Relaxed structures from a DFT study of these cases:
- a 2-atom Cu cluster on Si(100)-(2×1), with one Cl on each dimer atom
- a single Cu adatom on Si(100)-(2×1), with one Cl on each dimer atom
- a 3-atom Cu cluster on Si(100)-(2×1), with one Cl on each dimer atom
- a 4-atom Cu cluster on Si(100)-(2×1), with one Cl on each dimer atom
- a 5-atom Cu cluster on Si(100)-(2×1), with one Cl on each dimer atom
- a 6-atom Cu cluster on Si(100)-(2×1), with one Cl on each dimer atom

They can include metastable forms and reference structures, such as a clean host or a free molecule. Learned potentials proposed many of the starting structures, and made any amorphous part.

A clean slab (Cl8H16Si56), relaxed in r2SCAN+rVV10 with the first 32 atoms held:
80
Lattice="10.8715 0 0 0 10.8715 0 0 0 29.4" pbc="T T F"
H 0.806 0.807 2.004
H 6.24 0.805 2
H 1.913 1.914 2.004
H 7.35 1.915 2
H 3.523 3.525 2.004
H 8.958 3.523 2
H 4.631 4.632 2.004
H 10.068 4.633 2
H 0.804 6.241 2
H 6.241 6.242 2.004
H 7.349 7.35 2.004
H 1.914 7.351 2
H 3.522 8.959 2
H 8.959 8.96 2.004
H 4.632 10.069 2
H 10.066 10.068 2.004
Si 0 0.001 2.927
Si 5.436 0.001 2.927
Si 2.718 2.719 2.927
Si 8.154 2.719 2.927
Si 0 5.437 2.927
Si 5.436 5.437 2.927
Si 2.718 8.155 2.927
Si 8.154 8.155 2.927
Si 4.077 1.36 4.286
Si 9.513 1.36 4.286
Si 1.359 4.078 4.286
Si 6.795 4.078 4.286
Si 4.077 6.796 4.286
Si 9.513 6.796 4.286
Si 1.359 9.514 4.286
Si 6.795 9.514 4.286
Si 8.132 0.023 5.643
Si 5.458 2.698 5.643
Si 10.85 2.741 5.643
Si 8.176 5.415 5.643
Si 2.696 5.459 5.643
Si 0.022 8.133 5.643
Si 5.414 8.177 5.643
Si 2.74 10.851 5.643
Si 1.359 1.36 6.922
Si 4.077 4.078 6.922
Si 6.795 6.796 6.922
Si 9.513 9.514 6.922
Si 6.795 1.36 7.077
Si 9.513 4.078 7.077
Si 1.359 6.796 7.077
Si 4.077 9.514 7.077
Si 0 0.001 8.244
Si 2.718 2.719 8.244
Si 5.436 5.437 8.244
Si 8.154 8.155 8.244
Si 5.436 0.001 8.474
Si 8.154 2.719 8.474
Si 0 5.437 8.474
Si 2.718 8.155 8.474
Si 9.578 1.295 9.725
Si 4.012 1.426 9.725
Si 1.425 4.013 9.725
Si 6.729 4.144 9.725
Si 4.143 6.731 9.725
Si 9.447 6.862 9.725
Si 6.861 9.448 9.725
Si 1.294 9.579 9.725
Si 2.215 0.505 10.938
Si 0.504 2.216 10.938
Si 4.933 3.223 10.938
Si 3.222 4.934 10.938
Si 7.651 5.941 10.938
Si 5.94 7.652 10.938
Si 10.368 8.659 10.938
Si 8.657 10.37 10.938
Cl 2.712 0.008 12.873
Cl 0.007 2.713 12.873
Cl 5.429 2.726 12.873
Cl 2.725 5.431 12.873
Cl 8.147 5.444 12.873
Cl 5.443 8.149 12.873
Cl 10.865 8.162 12.873
Cl 8.161 10.866 12.873

A slab (Cl8CuH16Si56), relaxed in r2SCAN+rVV10 with the first 32 atoms held:
81
Lattice="10.8715 0 0 0 10.8715 0 0 0 29.4" pbc="T T F"
H 0.806 0.807 2.004
H 6.24 0.805 2
H 1.913 1.914 2.004
H 7.35 1.915 2
H 3.524 3.525 2.004
H 8.958 3.523 2
H 4.631 4.632 2.004
H 10.068 4.633 2
H 0.804 6.241 2
H 6.241 6.242 2.004
H 1.914 7.351 2
H 7.349 7.35 2.004
H 3.522 8.959 2
H 8.959 8.96 2.004
H 4.632 10.069 2
H 10.066 10.068 2.004
Si 0 0.001 2.927
Si 5.436 0.001 2.927
Si 2.718 2.719 2.927
Si 8.154 2.719 2.927
Si 0 5.437 2.927
Si 5.436 5.437 2.927
Si 2.718 8.155 2.927
Si 8.154 8.155 2.927
Si 4.077 1.36 4.286
Si 9.513 1.36 4.286
Si 1.359 4.078 4.286
Si 6.795 4.078 4.286
Si 4.077 6.796 4.286
Si 9.513 6.796 4.286
Si 1.359 9.514 4.286
Si 6.795 9.514 4.286
Si 8.136 0.017 5.642
Si 5.456 2.698 5.639
Si 10.853 2.738 5.638
Si 8.172 5.422 5.641
Si 2.699 5.455 5.638
Si 0.016 8.137 5.641
Si 5.42 8.173 5.642
Si 2.739 10.853 5.639
Si 1.364 1.365 6.92
Si 4.072 4.073 6.92
Si 6.791 6.79 6.936
Si 9.518 9.518 6.936
Si 6.792 1.354 7.066
Si 9.51 4.077 7.061
Si 1.36 6.799 7.061
Si 4.083 9.517 7.066
Si 0.004 0.014 8.226
Si 2.721 2.716 8.228
Si 5.423 5.434 8.226
Si 8.13 8.178 8.244
Si 8.157 2.711 8.445
Si 0.02 5.417 8.442
Si 2.726 8.152 8.445
Si 5.43 0.007 8.464
Si 9.588 1.309 9.702
Si 4.006 1.431 9.713
Si 1.432 4.005 9.706
Si 6.691 4.094 9.68
Si 4.128 6.721 9.702
Si 9.456 6.853 9.652
Si 6.848 9.46 9.726
Si 1.343 9.618 9.68
Si 7.553 5.934 10.794
Si 10.375 8.756 10.793
Si 2.216 0.53 10.911
Si 0.505 2.222 10.903
Si 4.907 3.221 10.911
Si 3.215 4.932 10.903
Si 5.904 7.661 10.891
Si 8.648 10.404 10.891
Cu 9.444 6.865 11.99
Cl 2.712 0 12.845
Cl 5.437 2.725 12.845
Cl 10.852 2.755 12.832
Cl 2.682 5.456 12.832
Cl 8.029 5.363 12.888
Cl 5.458 8.122 12.854
Cl 0.075 8.279 12.888
Cl 8.187 10.85 12.854

A clean slab (Cl8H16Si56), relaxed in PBEsol with the first 32 atoms held:
80
Lattice="10.8715 0 0 0 10.8715 0 0 0 29.4" pbc="T T F"
H 0.806 0.807 2.004
H 6.24 0.805 2
H 1.913 1.914 2.004
H 7.35 1.915 2
H 3.523 3.525 2.004
H 8.958 3.523 2
H 4.631 4.632 2.004
H 10.068 4.633 2
H 0.804 6.241 2
H 6.241 6.242 2.004
H 7.349 7.35 2.004
H 1.914 7.351 2
H 3.522 8.959 2
H 8.959 8.96 2.004
H 4.632 10.069 2
H 10.066 10.068 2.004
Si 0 0.001 2.927
Si 5.436 0.001 2.927
Si 2.718 2.719 2.927
Si 8.154 2.719 2.927
Si 0 5.437 2.927
Si 5.436 5.437 2.927
Si 2.718 8.155 2.927
Si 8.154 8.155 2.927
Si 4.077 1.36 4.286
Si 9.513 1.36 4.286
Si 1.359 4.078 4.286
Si 6.795 4.078 4.286
Si 4.077 6.796 4.286
Si 9.513 6.796 4.286
Si 1.359 9.514 4.286
Si 6.795 9.514 4.286
Si 8.132 0.024 5.639
Si 5.458 2.697 5.639
Si 10.85 2.742 5.639
Si 8.176 5.415 5.639
Si 2.696 5.459 5.639
Si 0.023 8.133 5.639
Si 5.414 8.177 5.639
Si 2.74 10.851 5.639
Si 1.359 1.36 6.916
Si 4.077 4.078 6.916
Si 6.795 6.796 6.916
Si 9.513 9.514 6.916
Si 6.795 1.36 7.07
Si 9.513 4.078 7.07
Si 1.359 6.796 7.07
Si 4.077 9.514 7.07
Si 0 0.001 8.239
Si 2.718 2.719 8.239
Si 5.436 5.437 8.239
Si 8.154 8.155 8.239
Si 5.436 0.001 8.461
Si 8.154 2.719 8.461
Si 0 5.437 8.461
Si 2.718 8.155 8.461
Si 9.576 1.297 9.712
Si 4.014 1.423 9.712
Si 1.422 4.015 9.712
Si 6.732 4.141 9.712
Si 4.14 6.733 9.712
Si 9.45 6.859 9.712
Si 6.858 9.451 9.712
Si 1.296 9.577 9.712
Si 2.212 0.507 10.918
Si 0.506 2.213 10.918
Si 4.93 3.225 10.918
Si 3.224 4.931 10.918
Si 7.648 5.943 10.918
Si 5.942 7.649 10.918
Si 10.366 8.661 10.918
Si 8.66 10.367 10.918
Cl 2.697 0.023 12.862
Cl 0.021 2.698 12.862
Cl 5.415 2.74 12.862
Cl 2.739 5.416 12.862
Cl 8.133 5.458 12.862
Cl 5.457 8.134 12.862
Cl 10.851 8.176 12.862
Cl 8.175 10.852 12.862

A slab (Cl8CuH16Si56), relaxed in PBEsol with the first 32 atoms held:
81
Lattice="10.8715 0 0 0 10.8715 0 0 0 29.4" pbc="T T F"
H 0.806 0.807 2.004
H 6.24 0.805 2
H 1.913 1.914 2.004
H 7.35 1.915 2
H 3.524 3.525 2.004
H 8.958 3.523 2
H 4.631 4.632 2.004
H 10.068 4.633 2
H 0.804 6.241 2
H 6.241 6.242 2.004
H 1.914 7.351 2
H 7.349 7.35 2.004
H 3.522 8.959 2
H 8.959 8.96 2.004
H 4.632 10.069 2
H 10.066 10.068 2.004
Si 0 0.001 2.927
Si 5.436 0.001 2.927
Si 2.718 2.719 2.927
Si 8.154 2.719 2.927
Si 0 5.437 2.927
Si 5.436 5.437 2.927
Si 2.718 8.155 2.927
Si 8.154 8.155 2.927
Si 4.077 1.36 4.286
Si 9.513 1.36 4.286
Si 1.359 4.078 4.286
Si 6.795 4.078 4.286
Si 4.077 6.796 4.286
Si 9.513 6.796 4.286
Si 1.359 9.514 4.286
Si 6.795 9.514 4.286
Si 8.136 0.017 5.638
Si 5.456 2.699 5.636
Si 10.853 2.738 5.635
Si 8.171 5.422 5.638
Si 2.699 5.455 5.634
Si 0.015 8.137 5.638
Si 5.42 8.173 5.638
Si 2.738 10.853 5.636
Si 1.364 1.365 6.917
Si 4.072 4.073 6.917
Si 6.79 6.79 6.932
Si 9.519 9.519 6.932
Si 6.792 1.354 7.056
Si 9.51 4.077 7.052
Si 1.36 6.799 7.052
Si 4.083 9.516 7.056
Si 0.004 0.014 8.223
Si 2.721 2.717 8.225
Si 5.423 5.433 8.223
Si 8.127 8.182 8.235
Si 5.428 0.009 8.448
Si 8.159 2.71 8.43
Si 0.021 5.416 8.427
Si 2.727 8.15 8.43
Si 9.456 6.853 9.629
Si 9.587 1.313 9.69
Si 4.009 1.428 9.701
Si 1.429 4.008 9.696
Si 6.693 4.085 9.666
Si 4.124 6.722 9.69
Si 6.843 9.466 9.711
Si 1.352 9.616 9.666
Si 7.548 5.939 10.763
Si 10.37 8.76 10.763
Si 2.214 0.533 10.894
Si 0.508 2.219 10.886
Si 4.904 3.223 10.894
Si 3.218 4.929 10.887
Si 5.905 7.663 10.87
Si 8.646 10.404 10.87
Cu 9.413 6.896 11.969
Cl 2.691 0.01 12.838
Cl 0 2.73 12.827
Cl 5.427 2.747 12.838
Cl 2.707 5.438 12.828
Cl 5.469 8.107 12.841
Cl 8.202 10.84 12.841
Cl 8.031 5.393 12.868
Cl 0.044 8.277 12.868

A clean slab (Cl8H16Si56), relaxed in rev-vdW-DF2 with the first 32 atoms held:
80
Lattice="10.8715 0 0 0 10.8715 0 0 0 29.4" pbc="T T F"
H 0.806 0.807 2.004
H 6.24 0.805 2
H 1.913 1.914 2.004
H 7.35 1.915 2
H 3.523 3.525 2.004
H 8.958 3.523 2
H 4.631 4.632 2.004
H 10.068 4.633 2
H 0.804 6.241 2
H 6.241 6.242 2.004
H 7.349 7.35 2.004
H 1.914 7.351 2
H 3.522 8.959 2
H 8.959 8.96 2.004
H 4.632 10.069 2
H 10.066 10.068 2.004
Si 0 0.001 2.927
Si 5.436 0.001 2.927
Si 2.718 2.719 2.927
Si 8.154 2.719 2.927
Si 0 5.437 2.927
Si 5.436 5.437 2.927
Si 2.718 8.155 2.927
Si 8.154 8.155 2.927
Si 4.077 1.36 4.286
Si 9.513 1.36 4.286
Si 1.359 4.078 4.286
Si 6.795 4.078 4.286
Si 4.077 6.796 4.286
Si 9.513 6.796 4.286
Si 1.359 9.514 4.286
Si 6.795 9.514 4.286
Si 8.133 0.022 5.652
Si 5.457 2.698 5.652
Si 10.851 2.74 5.652
Si 8.175 5.416 5.652
Si 2.697 5.458 5.652
Si 0.021 8.134 5.652
Si 5.415 8.176 5.652
Si 2.739 10.852 5.652
Si 1.359 1.36 6.943
Si 4.077 4.078 6.943
Si 6.795 6.796 6.943
Si 9.513 9.514 6.943
Si 6.795 1.36 7.093
Si 9.513 4.078 7.093
Si 1.359 6.796 7.093
Si 4.077 9.514 7.093
Si 0 0.001 8.274
Si 2.718 2.719 8.274
Si 5.436 5.437 8.274
Si 8.154 8.155 8.274
Si 5.436 0.001 8.497
Si 8.154 2.719 8.497
Si 0 5.437 8.497
Si 2.718 8.155 8.497
Si 9.576 1.297 9.761
Si 4.014 1.423 9.761
Si 1.422 4.015 9.761
Si 6.732 4.141 9.761
Si 4.14 6.733 9.761
Si 9.45 6.859 9.761
Si 6.858 9.451 9.761
Si 1.296 9.577 9.761
Si 2.217 0.502 10.982
Si 0.501 2.219 10.982
Si 4.935 3.22 10.982
Si 3.219 4.936 10.982
Si 7.653 5.938 10.982
Si 5.937 7.654 10.982
Si 10.371 8.656 10.982
Si 8.655 10.372 10.982
Cl 8.15 0.006 12.928
Cl 5.44 2.715 12.928
Cl 10.868 2.723 12.928
Cl 2.714 5.441 12.928
Cl 8.158 5.433 12.928
Cl 0.004 8.151 12.928
Cl 5.432 8.159 12.928
Cl 2.722 10.869 12.928

A slab (Cl8CuH16Si56), relaxed in rev-vdW-DF2 with the first 32 atoms held:
81
Lattice="10.8715 0 0 0 10.8715 0 0 0 29.4" pbc="T T F"
H 0.806 0.807 2.004
H 6.24 0.805 2
H 1.913 1.914 2.004
H 7.35 1.915 2
H 3.524 3.525 2.004
H 8.958 3.523 2
H 4.631 4.632 2.004
H 10.068 4.633 2
H 0.804 6.241 2
H 6.241 6.242 2.004
H 1.914 7.351 2
H 7.349 7.35 2.004
H 3.522 8.959 2
H 8.959 8.96 2.004
H 4.632 10.069 2
H 10.066 10.068 2.004
Si 0 0.001 2.927
Si 5.436 0.001 2.927
Si 2.718 2.719 2.927
Si 8.154 2.719 2.927
Si 0 5.437 2.927
Si 5.436 5.437 2.927
Si 2.718 8.155 2.927
Si 8.154 8.155 2.927
Si 4.077 1.36 4.286
Si 9.513 1.36 4.286
Si 1.359 4.078 4.286
Si 6.795 4.078 4.286
Si 4.077 6.796 4.286
Si 9.513 6.796 4.286
Si 1.359 9.514 4.286
Si 6.795 9.514 4.286
Si 5.455 2.699 5.649
Si 10.854 2.738 5.647
Si 2.699 5.455 5.647
Si 2.738 10.854 5.649
Si 8.137 0.016 5.652
Si 8.17 5.423 5.652
Si 0.014 8.139 5.652
Si 5.422 8.172 5.652
Si 1.364 1.366 6.941
Si 4.071 4.073 6.941
Si 6.791 6.789 6.96
Si 9.519 9.518 6.96
Si 6.793 1.354 7.081
Si 9.509 4.078 7.077
Si 1.36 6.8 7.077
Si 4.083 9.516 7.081
Si 0.005 0.016 8.258
Si 2.72 2.717 8.259
Si 5.421 5.432 8.258
Si 8.13 8.178 8.278
Si 5.429 0.008 8.487
Si 8.158 2.711 8.469
Si 0.019 5.418 8.466
Si 2.726 8.151 8.469
Si 9.586 1.314 9.741
Si 4.008 1.429 9.748
Si 1.429 4.008 9.744
Si 6.69 4.087 9.716
Si 4.123 6.722 9.741
Si 9.459 6.85 9.693
Si 1.35 9.618 9.716
Si 6.844 9.464 9.764
Si 7.551 5.931 10.835
Si 10.377 8.757 10.835
Si 5.9 7.665 10.937
Si 8.643 10.408 10.937
Si 2.22 0.53 10.958
Si 0.504 2.225 10.951
Si 4.907 3.217 10.958
Si 3.212 4.933 10.951
Cu 9.462 6.846 12.065
Cl 5.446 2.71 12.902
Cl 10.843 2.763 12.891
Cl 8.017 5.334 12.945
Cl 2.674 5.465 12.891
Cl 5.441 8.131 12.91
Cl 0.104 8.291 12.945
Cl 2.727 10.863 12.902
Cl 8.178 10.867 12.91

A slab (Cl8Cu2H16Si56), relaxed in r2SCAN+rVV10 with the first 32 atoms held:
82
Lattice="10.8715 0 0 0 10.8715 0 0 0 29.4" pbc="T T F"
H 0.806 0.807 2.004
H 6.24 0.805 2
H 1.913 1.914 2.004
H 7.35 1.915 2
H 3.524 3.525 2.004
H 8.958 3.523 2
H 4.631 4.632 2.004
H 10.068 4.633 2
H 0.804 6.241 2
H 6.241 6.242 2.004
H 1.914 7.351 2
H 7.349 7.35 2.004
H 3.522 8.959 2
H 8.959 8.96 2.004
H 4.632 10.069 2
H 10.066 10.068 2.004
Si 0 0.001 2.927
Si 5.436 0.001 2.927
Si 2.718 2.719 2.927
Si 8.154 2.719 2.927
Si 0 5.437 2.927
Si 5.436 5.437 2.927
Si 2.718 8.155 2.927
Si 8.154 8.155 2.927
Si 4.077 1.36 4.286
Si 9.513 1.36 4.286
Si 1.359 4.078 4.286
Si 6.795 4.078 4.286
Si 4.077 6.796 4.286
Si 9.513 6.796 4.286
Si 1.359 9.514 4.286
Si 6.795 9.514 4.286
Si 8.133 0.022 5.644
Si 5.457 2.698 5.643
Si 10.851 2.74 5.643
Si 8.176 5.415 5.642
Si 2.697 5.458 5.643
Si 0.022 8.133 5.643
Si 5.415 8.176 5.643
Si 2.739 10.851 5.643
Si 1.36 1.359 6.92
Si 4.077 4.077 6.92
Si 6.793 6.794 6.919
Si 9.514 9.514 6.921
Si 6.795 1.361 7.073
Si 9.513 4.079 7.074
Si 1.36 6.797 7.074
Si 4.077 9.514 7.074
Si 0 0.001 8.244
Si 2.719 2.718 8.24
Si 5.435 5.438 8.244
Si 8.15 8.155 8.24
Si 5.433 0.004 8.472
Si 8.156 2.718 8.471
Si 0.006 5.433 8.471
Si 2.719 8.155 8.472
Si 9.581 1.3 9.72
Si 4.012 1.426 9.724
Si 1.43 4.011 9.717
Si 6.727 4.135 9.719
Si 4.138 6.728 9.722
Si 9.454 6.862 9.711
Si 6.858 9.453 9.719
Si 1.302 9.582 9.721
Si 2.213 0.509 10.939
Si 0.502 2.221 10.937
Si 4.928 3.226 10.938
Si 3.219 4.936 10.941
Si 7.641 5.953 10.899
Si 5.932 7.659 10.93
Si 10.36 8.671 10.915
Si 8.652 10.377 10.931
Cl 2.7 0.002 12.873
Cl 5.435 2.735 12.872
Cl 0.005 2.756 12.861
Cl 2.67 5.419 12.869
Cl 8.144 5.434 12.898
Cl 5.454 8.134 12.873
Cl 10.833 8.111 12.877
Cl 8.165 10.86 12.871
Cu 10.11 5.972 13.843
Cu 0.587 5.357 15.494

A slab (Cl8Cu2H16Si56), relaxed in r2SCAN+rVV10 with the first 32 atoms held:
82
Lattice="10.8715 0 0 0 10.8715 0 0 0 29.4" pbc="T T F"
H 0.806 0.807 2.004
H 6.24 0.805 2
H 1.913 1.914 2.004
H 7.35 1.915 2
H 3.524 3.525 2.004
H 8.958 3.523 2
H 4.631 4.632 2.004
H 10.068 4.633 2
H 0.804 6.241 2
H 6.241 6.242 2.004
H 1.914 7.351 2
H 7.349 7.35 2.004
H 3.522 8.959 2
H 8.959 8.96 2.004
H 4.632 10.069 2
H 10.066 10.068 2.004
Si 0 0.001 2.927
Si 5.436 0.001 2.927
Si 2.718 2.719 2.927
Si 8.154 2.719 2.927
Si 0 5.437 2.927
Si 5.436 5.437 2.927
Si 2.718 8.155 2.927
Si 8.154 8.155 2.927
Si 4.077 1.36 4.286
Si 9.513 1.36 4.286
Si 1.359 4.078 4.286
Si 6.795 4.078 4.286
Si 4.077 6.796 4.286
Si 9.513 6.796 4.286
Si 1.359 9.514 4.286
Si 6.795 9.514 4.286
Si 8.133 0.021 5.645
Si 5.457 2.699 5.646
Si 10.851 2.74 5.644
Si 8.175 5.416 5.645
Si 2.697 5.458 5.645
Si 0.022 8.134 5.645
Si 5.415 8.176 5.644
Si 2.74 10.85 5.644
Si 1.359 1.359 6.921
Si 4.077 4.08 6.926
Si 6.797 6.799 6.924
Si 9.514 9.514 6.924
Si 6.796 1.36 7.075
Si 9.513 4.078 7.074
Si 1.359 6.795 7.077
Si 4.076 9.511 7.075
Si 0.001 0.002 8.247
Si 2.718 2.717 8.245
Si 5.44 5.439 8.249
Si 8.158 8.153 8.25
Si 5.434 0 8.472
Si 8.158 2.717 8.473
Si 10.869 5.438 8.475
Si 2.713 8.159 8.478
Si 9.576 1.294 9.726
Si 4.01 1.417 9.723
Si 1.415 4.008 9.72
Si 6.735 4.138 9.724
Si 4.133 6.729 9.725
Si 9.454 6.863 9.731
Si 6.864 9.457 9.722
Si 1.288 9.579 9.726
Si 2.216 0.501 10.943
Si 0.503 2.212 10.943
Si 4.941 3.21 10.934
Si 3.229 4.908 10.915
Si 7.659 5.931 10.94
Si 5.954 7.641 10.906
Si 8.663 10.366 10.944
Si 10.371 8.657 10.953
Cl 0.016 2.722 12.877
Cl 5.426 2.732 12.877
Cl 2.742 5.446 12.885
Cl 8.134 5.46 12.887
Cl 0.07 8.181 12.888
Cl 5.466 8.189 12.905
Cl 2.712 10.858 12.873
Cl 8.156 10.863 12.878
Cu 3.521 7.551 13.776
Cu 1.998 8.152 15.276

A slab (Cl8Cu2H16Si56), relaxed in r2SCAN+rVV10 with the first 32 atoms held:
82
Lattice="10.8715 0 0 0 10.8715 0 0 0 29.4" pbc="T T F"
H 0.806 0.807 2.004
H 6.24 0.805 2
H 1.913 1.914 2.004
H 7.35 1.915 2
H 3.524 3.525 2.004
H 8.958 3.523 2
H 4.631 4.632 2.004
H 10.068 4.633 2
H 0.804 6.241 2
H 6.241 6.242 2.004
H 1.914 7.351 2
H 7.349 7.35 2.004
H 3.522 8.959 2
H 8.959 8.96 2.004
H 4.632 10.069 2
H 10.066 10.068 2.004
Si 0 0.001 2.927
Si 5.436 0.001 2.927
Si 2.718 2.719 2.927
Si 8.154 2.719 2.927
Si 0 5.437 2.927
Si 5.436 5.437 2.927
Si 2.718 8.155 2.927
Si 8.154 8.155 2.927
Si 4.077 1.36 4.286
Si 9.513 1.36 4.286
Si 1.359 4.078 4.286
Si 6.795 4.078 4.286
Si 4.077 6.796 4.286
Si 9.513 6.796 4.286
Si 1.359 9.514 4.286
Si 6.795 9.514 4.286
Si 8.136 0.018 5.647
Si 10.854 2.734 5.633
Si 8.171 5.42 5.639
Si 2.701 5.454 5.638
Si 0.018 8.14 5.633
Si 2.736 10.856 5.647
Si 5.447 2.705 5.651
Si 5.426 8.169 5.651
Si 1.365 1.376 6.933
Si 4.054 4.073 6.947
Si 6.818 6.801 6.948
Si 9.507 9.498 6.933
Si 9.522 4.08 7.044
Si 1.35 6.794 7.044
Si 6.798 1.366 7.071
Si 4.074 9.508 7.071
Si 0 0.001 8.228
Si 5.436 5.437 8.243
Si 2.664 2.753 8.305
Si 8.208 8.121 8.306
Si 0 5.437 8.426
Si 5.436 0.001 8.453
Si 8.165 2.74 8.455
Si 2.707 8.134 8.455
Si 9.566 1.293 9.701
Si 4.02 1.429 9.7
Si 6.73 4.14 9.719
Si 4.142 6.734 9.719
Si 6.852 9.445 9.7
Si 1.306 9.582 9.701
Si 1.372 4.115 9.836
Si 9.5 6.759 9.836
Si 2.27 0.465 10.925
Si 0.522 2.108 10.92
Si 4.958 3.197 10.927
Si 5.914 7.677 10.927
Si 10.35 8.767 10.921
Si 8.602 10.409 10.925
Si 3.289 4.929 10.956
Si 7.583 5.945 10.956
Cu 0.253 4.325 11.857
Cu 10.619 6.551 11.856
Cl 8.084 0.021 12.859
Cl 5.457 2.651 12.851
Cl 5.415 8.223 12.851
Cl 2.788 10.853 12.859
Cl 10.854 2.357 13.006
Cl 2.956 5.396 12.953
Cl 7.916 5.477 12.953
Cl 0.018 8.518 13.007

A slab (Cl8Cu2H16Si56), relaxed in r2SCAN+rVV10 with the first 32 atoms held:
82
Lattice="10.8715 0 0 0 10.8715 0 0 0 29.4" pbc="T T F"
H 0.806 0.807 2.004
H 6.24 0.805 2
H 1.913 1.914 2.004
H 7.35 1.915 2
H 3.524 3.525 2.004
H 8.958 3.523 2
H 4.631 4.632 2.004
H 10.068 4.633 2
H 0.804 6.241 2
H 6.241 6.242 2.004
H 1.914 7.351 2
H 7.349 7.35 2.004
H 3.522 8.959 2
H 8.959 8.96 2.004
H 4.632 10.069 2
H 10.066 10.068 2.004
Si 0 0.001 2.927
Si 5.436 0.001 2.927
Si 2.718 2.719 2.927
Si 8.154 2.719 2.927
Si 0 5.437 2.927
Si 5.436 5.437 2.927
Si 2.718 8.155 2.927
Si 8.154 8.155 2.927
Si 4.077 1.36 4.286
Si 9.513 1.36 4.286
Si 1.359 4.078 4.286
Si 6.795 4.078 4.286
Si 4.077 6.796 4.286
Si 9.513 6.796 4.286
Si 1.359 9.514 4.286
Si 6.795 9.514 4.286
Si 8.134 0.022 5.65
Si 5.462 2.698 5.639
Si 10.858 2.731 5.632
Si 8.162 5.428 5.625
Si 2.702 5.456 5.647
Si 0.022 8.141 5.647
Si 2.734 10.849 5.642
Si 5.409 8.176 5.651
Si 1.366 1.358 6.925
Si 4.095 4.08 6.923
Si 6.805 6.809 6.928
Si 9.514 9.515 6.94
Si 9.508 4.086 7.017
Si 6.792 1.362 7.08
Si 1.357 6.799 7.076
Si 4.061 9.514 7.09
Si 2.74 2.717 8.236
Si 5.46 5.438 8.248
Si 0.003 0.01 8.265
Si 8.167 8.153 8.272
Si 8.169 2.75 8.437
Si 10.847 5.437 8.439
Si 5.422 0.003 8.479
Si 2.709 8.141 8.528
Si 4.027 1.445 9.738
Si 9.582 1.35 9.706
Si 1.469 4.094 9.679
Si 6.771 4.157 9.721
Si 4.184 6.734 9.742
Si 6.868 9.476 9.72
Si 9.485 6.881 9.782
Si 1.277 9.631 9.806
Cu 1.03 7.206 10.221
Si 0.529 2.306 10.854
Si 3.331 4.913 10.94
Si 5.975 7.678 10.946
Si 8.612 10.482 10.943
Si 2.223 0.571 10.988
Si 5.017 3.2 10.955
Si 7.674 5.953 10.958
Si 10.279 8.755 11.046
Cu 1.047 5.378 11.693
Cl 0.046 3.18 12.729
Cl 8.087 0.185 12.851
Cl 5.54 2.625 12.865
Cl 8.112 5.459 12.915
Cl 5.456 8.192 12.875
Cl 2.656 0.121 12.95
Cl 3.065 5.277 13.041
Cl 10.575 8.413 13.066

A slab (Cl8Cu2H16Si56), relaxed in r2SCAN+rVV10 with the first 32 atoms held:
82
Lattice="10.8715 0 0 0 10.8715 0 0 0 29.4" pbc="T T F"
H 0.806 0.807 2.004
H 6.24 0.805 2
H 1.913 1.914 2.004
H 7.35 1.915 2
H 3.524 3.525 2.004
H 8.958 3.523 2
H 4.631 4.632 2.004
H 10.068 4.633 2
H 0.804 6.241 2
H 6.241 6.242 2.004
H 1.914 7.351 2
H 7.349 7.35 2.004
H 3.522 8.959 2
H 8.959 8.96 2.004
H 4.632 10.069 2
H 10.066 10.068 2.004
Si 0 0.001 2.927
Si 5.436 0.001 2.927
Si 2.718 2.719 2.927
Si 8.154 2.719 2.927
Si 0 5.437 2.927
Si 5.436 5.437 2.927
Si 2.718 8.155 2.927
Si 8.154 8.155 2.927
Si 4.077 1.36 4.286
Si 9.513 1.36 4.286
Si 1.359 4.078 4.286
Si 6.795 4.078 4.286
Si 4.077 6.796 4.286
Si 9.513 6.796 4.286
Si 1.359 9.514 4.286
Si 6.795 9.514 4.286
Si 8.133 0.022 5.644
Si 5.457 2.698 5.643
Si 10.851 2.741 5.643
Si 8.175 5.416 5.643
Si 2.696 5.458 5.643
Si 0.021 8.134 5.643
Si 5.415 8.176 5.643
Si 2.739 10.852 5.643
Si 1.36 1.362 6.923
Si 4.075 4.077 6.922
Si 6.795 6.795 6.924
Si 9.514 9.514 6.924
Si 6.794 1.36 7.075
Si 9.513 4.078 7.074
Si 1.359 6.796 7.075
Si 4.077 9.515 7.075
Si -0.001 0.004 8.243
Si 2.719 2.719 8.244
Si 5.433 5.438 8.243
Si 8.151 8.157 8.244
Si 5.433 0.004 8.472
Si 8.156 2.717 8.47
Si 0.005 5.432 8.471
Si 2.72 8.153 8.47
Si 9.583 1.301 9.725
Si 4.01 1.427 9.726
Si 1.428 4.009 9.723
Si 6.724 4.136 9.715
Si 4.136 6.725 9.725
Si 9.45 6.859 9.715
Si 6.857 9.452 9.722
Si 1.301 9.585 9.716
Si 2.211 0.51 10.938
Si 0.503 2.219 10.941
Si 4.927 3.227 10.938
Si 3.218 4.934 10.941
Si 7.632 5.95 10.896
Si 5.932 7.656 10.931
Si 10.359 8.677 10.896
Si 8.653 10.377 10.931
Cl 5.439 2.733 12.871
Cl 0.014 2.756 12.871
Cl 2.681 5.422 12.872
Cl 8.161 5.428 12.88
Cl 0.009 8.147 12.88
Cl 5.457 8.133 12.876
Cl 2.704 10.87 12.871
Cl 8.175 10.852 12.876
Cu 10.172 6.133 13.74
Cu 0.376 5.073 15.381
